Relaxed crystal structures

ThZr2 (P6/mmm), relaxed in r2SCAN:
{"group": "P6/mmm", "cell": {"a": 5.263, "c": 3.371}, "sites": [["Th", "1a", 0, 0, 0], ["Zr", "2d", "1/3", "2/3", 0.5]]}

Zr2N (P4/mmm), relaxed in r2SCAN:
{"group": "P4/mmm", "cell": {"a": 3.274, "c": 4.478}, "sites": [["N", "1a", 0, 0, 0], ["Zr", "1c", 0.5, 0.5, 0], ["Zr", "1b", 0, 0, 0.5]]}
